Relaxed structures from a DFT study of an adlayer of CHC on Cu(111)

They can include metastable forms and reference structures, such as a clean host or a free molecule. Learned potentials proposed many of the starting structures, and made any amorphous part.

A slab (C20Cu64H10), relaxed in rev-vdW-DF2 with the first 32 atoms held:
94
Lattice="10.2041 0 0 -5.102 8.837 0 0 0 25" pbc="T T F"
Cu 1.276 0.736 6
Cu 3.826 0.736 6
Cu 6.378 0.736 6
Cu 8.929 0.736 6
Cu 0 2.946 6
Cu 2.551 2.946 6
Cu 5.102 2.946 6
Cu 7.653 2.946 6
Cu -1.276 5.155 6
Cu 1.275 5.155 6
Cu 3.826 5.155 6
Cu 6.378 5.155 6
Cu -2.551 7.364 6
Cu 0 7.364 6
Cu 2.551 7.364 6
Cu 5.102 7.364 6
Cu 0 0 8.083
Cu 2.551 0 8.083
Cu 5.102 0 8.083
Cu 7.653 0 8.083
Cu -1.276 2.209 8.083
Cu 1.275 2.209 8.083
Cu 3.826 2.209 8.083
Cu 6.378 2.209 8.083
Cu -2.551 4.418 8.083
Cu 0 4.418 8.083
Cu 2.551 4.418 8.083
Cu 5.102 4.418 8.083
Cu -3.827 6.628 8.083
Cu -1.276 6.628 8.083
Cu 1.276 6.628 8.083
Cu 3.826 6.628 8.083
Cu 1.261 3.653 10.129
Cu -0.09 5.916 10.075
Cu 2.538 5.855 10.119
Cu -1.343 8.111 10.127
Cu 3.86 8.132 10.141
Cu 1.336 8.16 10.072
Cu 2.546 1.44 10.192
Cu 5.108 1.435 10.215
Cu 0.021 1.466 10.21
Cu 7.691 1.541 10.192
Cu 3.843 3.642 10.157
Cu 6.391 3.691 10.221
Cu -2.644 5.901 10.197
Cu 5.063 5.858 10.226
Cu -3.827 8.104 10.161
Cu -1.303 3.751 10.258
Cu 0.987 5.237 12.046
Cu 0.106 7.516 11.956
Cu 2.605 7.255 12.066
Cu 2.571 2.843 12.218
Cu 5.16 2.892 12.24
Cu 0.02 2.954 12.206
Cu 5.149 7.365 12.171
Cu 6.487 0.778 12.332
Cu 3.76 5.054 12.335
Cu 1.37 0.624 12.445
Cu 3.883 0.649 12.373
Cu 8.994 0.769 12.379
Cu -1.53 5.825 12.438
Cu 6.244 5.161 12.527
Cu 7.756 3.106 12.727
C 2.154 4.384 13.402
C 2.598 8.558 13.545
C -0.85 7.472 13.592
C 2.686 1.528 13.746
C 6.123 2.132 13.786
C -0.828 2.218 13.808
C -4.204 8.034 13.775
C -2.457 4.889 13.889
C 4.809 5.056 13.991
C 1.18 4.746 14.111
C 2.64 7.642 14.385
C -0.642 7.818 14.783
H 0.48 4.991 14.894
C 2.833 1.719 14.954
C -0.556 2.062 15
C 6.017 2.065 15.011
Cu -2.498 6.908 15.036
C -4.363 7.91 15.005
C -2.287 4.817 15.13
C 4.645 5.009 15.208
H 2.737 6.905 15.16
H -0.203 8.312 15.631
H 2.94 1.842 16.015
H -0.325 1.906 16.036
H 5.446 7.991 16.001
H 5.958 2.047 16.082
H -2.192 4.373 16.105
H 4.585 4.981 16.279
C -2.378 7.075 16.913
C -2.31 7.196 18.131
H -2.256 7.298 19.196

A slab (C20Cu64H10), relaxed in rev-vdW-DF2 with the first 32 atoms held:
94
Lattice="10.2041 0 0 -5.102 8.837 0 0 0 25" pbc="T T F"
Cu 1.276 0.736 6
Cu 3.826 0.736 6
Cu 6.378 0.736 6
Cu 8.929 0.736 6
Cu 0 2.946 6
Cu 2.551 2.946 6
Cu 5.102 2.946 6
Cu 7.653 2.946 6
Cu -1.276 5.155 6
Cu 1.275 5.155 6
Cu 3.826 5.155 6
Cu 6.378 5.155 6
Cu -2.551 7.364 6
Cu 0 7.364 6
Cu 2.551 7.364 6
Cu 5.102 7.364 6
Cu 0 0 8.083
Cu 2.551 0 8.083
Cu 5.102 0 8.083
Cu 7.653 0 8.083
Cu -1.276 2.209 8.083
Cu 1.275 2.209 8.083
Cu 3.826 2.209 8.083
Cu 6.378 2.209 8.083
Cu -2.551 4.418 8.083
Cu 0 4.418 8.083
Cu 2.551 4.418 8.083
Cu 5.102 4.418 8.083
Cu -3.827 6.628 8.083
Cu -1.276 6.628 8.083
Cu 1.276 6.628 8.083
Cu 3.826 6.628 8.083
Cu 3.804 3.648 10.107
Cu 6.386 3.688 10.148
Cu 2.512 5.862 10.114
Cu 5.142 5.915 10.084
Cu -3.797 8.121 10.143
Cu 1.248 8.126 10.145
Cu 3.81 8.124 10.128
Cu -0.018 1.448 10.222
Cu 2.527 1.451 10.223
Cu 5.072 1.451 10.187
Cu 7.641 1.507 10.205
Cu -1.319 3.712 10.222
Cu 1.223 3.654 10.172
Cu -2.492 5.936 10.151
Cu -0.004 5.88 10.227
Cu -1.299 8.128 10.162
Cu 3.99 5.221 12.035
Cu 5.08 2.974 12.135
Cu 6.458 5.256 12.101
Cu 2.514 7.261 12.081
Cu 5.129 7.396 12.094
Cu -0.113 2.914 12.242
Cu 2.496 2.911 12.242
Cu -0.064 7.421 12.164
Cu 6.308 0.797 12.34
Cu 1.233 5.097 12.348
Cu 8.844 0.702 12.403
Cu 1.204 0.665 12.461
Cu 3.728 0.696 12.466
Cu -1.239 5.258 12.548
Cu 7.561 3.052 12.708
C 2.825 4.48 13.443
C 2.411 8.558 13.556
C 2.436 1.606 13.777
C -1.086 2.175 13.786
C 5.862 2.213 13.76
C -2.808 5.011 13.773
C -4.476 8.037 13.782
C -0.916 7.993 13.779
C 0.197 5.059 14.02
C 3.736 4.975 14.15
C 2.244 7.7 14.437
H 4.409 5.355 14.9
C 2.244 1.922 14.952
C -0.997 2.073 15.01
C 5.603 2.205 14.964
C 7.11 4.916 14.999
Cu -1.917 6.511 15.047
C -4.491 7.838 14.996
C -0.86 8.195 15.018
C 0.296 5.02 15.248
H 2.025 7.004 15.226
H 6.694 4.47 15.886
H -0.669 8.709 15.942
H 2.059 2.188 15.975
H 5.399 2.188 16.017
H -0.937 1.982 16.077
H -4.449 7.706 16.062
H 0.341 4.975 16.319
C -2.052 6.561 16.933
C -2.159 6.593 18.152
H -2.242 6.626 19.22

A slab (C24Cu64H12), relaxed in rev-vdW-DF2 with the first 32 atoms held:
100
Lattice="10.2041 0 0 -5.102 8.837 0 0 0 25" pbc="T T F"
Cu 1.276 0.736 6
Cu 3.826 0.736 6
Cu 6.378 0.736 6
Cu 8.929 0.736 6
Cu 0 2.946 6
Cu 2.551 2.946 6
Cu 5.102 2.946 6
Cu 7.653 2.946 6
Cu -1.276 5.155 6
Cu 1.275 5.155 6
Cu 3.826 5.155 6
Cu 6.378 5.155 6
Cu -2.551 7.364 6
Cu 0 7.364 6
Cu 2.551 7.364 6
Cu 5.102 7.364 6
Cu 0 0 8.083
Cu 2.551 0 8.083
Cu 5.102 0 8.083
Cu 7.653 0 8.083
Cu -1.276 2.209 8.083
Cu 1.275 2.209 8.083
Cu 3.826 2.209 8.083
Cu 6.378 2.209 8.083
Cu -2.551 4.418 8.083
Cu 0 4.418 8.083
Cu 2.551 4.418 8.083
Cu 5.102 4.418 8.083
Cu -3.827 6.628 8.083
Cu -1.276 6.628 8.083
Cu 1.276 6.628 8.083
Cu 3.826 6.628 8.083
Cu -1.284 3.689 10.122
Cu 3.818 3.689 10.122
Cu -3.835 8.107 10.122
Cu 1.267 8.107 10.122
Cu -0.034 1.466 10.172
Cu 2.566 1.466 10.169
Cu 5.068 1.466 10.172
Cu 7.669 1.466 10.169
Cu 1.265 3.717 10.172
Cu 6.367 3.717 10.172
Cu -2.585 5.885 10.172
Cu 0.015 5.884 10.169
Cu 2.517 5.885 10.172
Cu 5.118 5.884 10.169
Cu -1.286 8.135 10.172
Cu 3.816 8.135 10.172
Cu 1.267 0.731 12.188
Cu 6.369 0.731 12.188
Cu -0.023 2.963 12.19
Cu 2.555 2.962 12.187
Cu 5.079 2.963 12.19
Cu 7.657 2.962 12.187
Cu -1.284 5.149 12.188
Cu 3.818 5.149 12.188
Cu -2.574 7.381 12.19
Cu 0.004 7.38 12.187
Cu 2.528 7.381 12.19
Cu 5.106 7.38 12.187
Cu 3.819 0.745 12.68
Cu 8.921 0.746 12.681
Cu 1.268 5.164 12.681
Cu 6.37 5.164 12.681
C 1.274 2.215 13.503
C 6.376 2.215 13.503
C -1.277 6.633 13.503
C 3.825 6.633 13.503
C -1.292 3.695 13.551
C 3.81 3.695 13.551
C -3.843 8.114 13.551
C 1.259 8.114 13.551
C 3.818 0.747 14.641
C 8.92 0.747 14.642
C 1.267 5.166 14.642
C 6.369 5.166 14.642
C 1.263 2.224 14.738
C 6.365 2.224 14.738
C -1.288 6.642 14.738
C 3.814 6.642 14.738
C -1.282 3.693 14.785
C 3.82 3.693 14.785
C -3.833 8.112 14.785
C 1.269 8.111 14.785
H 1.254 2.232 15.806
H 6.356 2.231 15.806
H -1.298 6.65 15.806
H 3.804 6.65 15.806
C 3.818 0.75 15.876
C 8.92 0.749 15.876
H -1.274 3.691 15.853
H 3.829 3.692 15.853
C 1.266 5.168 15.876
C 6.368 5.168 15.876
H -3.823 8.11 15.853
H 1.279 8.11 15.853
H 3.816 0.753 16.949
H 8.919 0.752 16.949
H 1.264 5.171 16.95
H 6.366 5.171 16.949

A slab (C32Cu64H16), relaxed in rev-vdW-DF2 with the first 32 atoms held:
112
Lattice="10.2041 0 0 -5.102 8.837 0 0 0 25" pbc="T T F"
Cu 1.276 0.736 6
Cu 3.826 0.736 6
Cu 6.378 0.736 6
Cu 8.929 0.736 6
Cu 0 2.946 6
Cu 2.551 2.946 6
Cu 5.102 2.946 6
Cu 7.653 2.946 6
Cu -1.276 5.155 6
Cu 1.275 5.155 6
Cu 3.826 5.155 6
Cu 6.378 5.155 6
Cu -2.551 7.364 6
Cu 0 7.364 6
Cu 2.551 7.364 6
Cu 5.102 7.364 6
Cu 0 0 8.083
Cu 2.551 0 8.083
Cu 5.102 0 8.083
Cu 7.653 0 8.083
Cu -1.276 2.209 8.083
Cu 1.275 2.209 8.083
Cu 3.826 2.209 8.083
Cu 6.378 2.209 8.083
Cu -2.551 4.418 8.083
Cu 0 4.418 8.083
Cu 2.551 4.418 8.083
Cu 5.102 4.418 8.083
Cu -3.827 6.628 8.083
Cu -1.276 6.628 8.083
Cu 1.276 6.628 8.083
Cu 3.826 6.628 8.083
Cu -0.021 1.485 10.143
Cu 5.073 1.49 10.136
Cu 1.254 3.694 10.143
Cu 6.348 3.699 10.136
Cu -2.58 5.908 10.136
Cu 2.53 5.903 10.143
Cu -1.305 8.117 10.135
Cu 3.805 8.113 10.143
Cu 2.528 1.486 10.194
Cu 7.633 1.484 10.171
Cu -1.296 3.694 10.171
Cu 3.804 3.695 10.194
Cu -0.02 5.903 10.171
Cu 5.079 5.904 10.194
Cu -3.849 8.113 10.194
Cu 1.255 8.112 10.171
Cu 1.256 0.746 12.327
Cu 6.385 0.732 12.278
Cu 3.777 0.764 12.302
Cu 8.847 0.783 12.27
Cu 7.661 2.941 12.278
Cu -0.081 2.993 12.269
Cu 2.532 2.956 12.327
Cu 5.052 2.973 12.302
Cu -1.268 5.151 12.278
Cu 1.194 5.202 12.27
Cu 3.807 5.165 12.327
Cu 6.328 5.182 12.302
Cu -2.601 7.392 12.302
Cu 0.007 7.36 12.278
Cu 2.469 7.411 12.269
Cu 5.083 7.374 12.327
C 10.128 0.043 13.52
C 5.092 1.477 13.51
C 1.199 2.252 13.52
C 6.368 3.686 13.51
C 2.475 4.461 13.52
C -2.561 5.896 13.51
C 3.75 6.671 13.52
C -1.285 8.105 13.51
C 10.082 0.069 15.001
C 5.121 1.461 14.991
C 1.153 2.279 15.001
C 6.396 3.67 14.991
C 2.429 4.488 15.001
C -2.533 5.879 14.991
C 3.704 6.697 15.001
C -1.257 8.088 14.991
C 7.569 0.047 15.44
C 7.63 1.485 15.44
H 2.062 1.753 15.373
H 4.208 1.988 15.351
C 8.844 2.257 15.44
C -1.299 3.694 15.44
H 3.338 3.963 15.374
H 5.483 4.197 15.35
C -0.085 4.466 15.44
C -0.023 5.903 15.44
H 4.613 6.172 15.373
H -3.445 6.406 15.351
C 1.191 6.675 15.44
C 1.252 8.113 15.44
H -4.315 8.381 15.374
H -2.17 8.616 15.35
C 5.053 0.027 15.572
C -0.059 1.506 15.577
C 6.329 2.236 15.572
C 1.216 3.715 15.577
C 7.604 4.445 15.572
C 2.492 5.924 15.577
C -1.324 6.655 15.572
C 3.767 8.133 15.577
H 4.854 0.141 16.66
H 0.135 1.394 16.666
H 6.13 2.351 16.66
H 1.41 3.603 16.666
H 7.406 4.56 16.66
H 2.686 5.812 16.666
H -1.523 6.769 16.66
H 3.962 8.021 16.666

A slab (C32Cu64H16), relaxed in rev-vdW-DF2 with the first 32 atoms held:
112
Lattice="10.2041 0 0 -5.102 8.837 0 0 0 25" pbc="T T F"
Cu 1.276 0.736 6
Cu 3.826 0.736 6
Cu 6.378 0.736 6
Cu 8.929 0.736 6
Cu 0 2.946 6
Cu 2.551 2.946 6
Cu 5.102 2.946 6
Cu 7.653 2.946 6
Cu -1.276 5.155 6
Cu 1.275 5.155 6
Cu 3.826 5.155 6
Cu 6.378 5.155 6
Cu -2.551 7.364 6
Cu 0 7.364 6
Cu 2.551 7.364 6
Cu 5.102 7.364 6
Cu 0 0 8.083
Cu 2.551 0 8.083
Cu 5.102 0 8.083
Cu 7.653 0 8.083
Cu -1.276 2.209 8.083
Cu 1.275 2.209 8.083
Cu 3.826 2.209 8.083
Cu 6.378 2.209 8.083
Cu -2.551 4.418 8.083
Cu 0 4.418 8.083
Cu 2.551 4.418 8.083
Cu 5.102 4.418 8.083
Cu -3.827 6.628 8.083
Cu -1.276 6.628 8.083
Cu 1.276 6.628 8.083
Cu 3.826 6.628 8.083
Cu 2.55 1.48 10.143
Cu 7.641 1.47 10.134
Cu 1.274 3.689 10.143
Cu 6.365 3.679 10.134
Cu -0.001 5.898 10.143
Cu 5.09 5.888 10.134
Cu -1.277 8.107 10.143
Cu 3.814 8.098 10.134
Cu -0.016 1.472 10.167
Cu 5.085 1.472 10.204
Cu -1.291 3.681 10.167
Cu 3.81 3.681 10.204
Cu -2.567 5.89 10.167
Cu 2.534 5.89 10.204
Cu -3.842 8.1 10.168
Cu 1.259 8.099 10.204
Cu 1.209 0.718 12.26
Cu 3.823 0.744 12.339
Cu 6.346 0.729 12.329
Cu 8.956 0.76 12.253
Cu -0.066 2.927 12.26
Cu 5.07 2.938 12.329
Cu 2.547 2.954 12.339
Cu 7.681 2.97 12.253
Cu -1.342 5.136 12.26
Cu 3.795 5.148 12.329
Cu 1.272 5.163 12.339
Cu 6.405 5.179 12.253
Cu -2.617 7.345 12.26
Cu -0.004 7.372 12.339
Cu 2.519 7.357 12.329
Cu 5.13 7.388 12.253
C 7.689 0.032 13.521
C 2.472 1.435 13.533
C 6.413 2.241 13.521
C 1.197 3.644 13.533
C 5.138 4.45 13.521
C -0.079 5.854 13.533
C 3.862 6.659 13.521
C -1.354 8.063 13.533
C 7.701 0.038 15.007
C 2.445 1.419 15.018
C 6.425 2.247 15.007
C 1.17 3.629 15.018
C 5.15 4.457 15.007
C -0.106 5.838 15.018
C 3.874 6.666 15.007
C -1.381 8.047 15.018
H 5.509 1.717 15.35
H 4.233 3.926 15.35
H 2.958 6.136 15.35
H 1.682 8.345 15.35
H 3.359 1.948 15.373
H 2.083 4.157 15.373
H 0.808 6.366 15.373
H -0.468 8.575 15.373
C -0.002 0.008 15.502
C -0.06 1.446 15.502
C -1.277 2.217 15.502
C -1.336 3.656 15.502
C -2.553 4.427 15.502
C -2.611 5.865 15.502
C -3.828 6.636 15.502
C -3.887 8.074 15.502
C 7.622 1.465 15.602
C 1.245 2.199 15.608
C 6.346 3.674 15.602
C -0.031 4.408 15.608
C 5.071 5.883 15.602
C -1.306 6.618 15.608
C 3.795 8.092 15.602
C -2.582 8.827 15.608
H 2.73 0.111 16.694
H 7.406 1.341 16.686
H 1.454 2.32 16.694
H 6.131 3.55 16.686
H 0.179 4.529 16.694
H 4.855 5.759 16.686
H -1.097 6.738 16.694
H 3.58 7.968 16.686
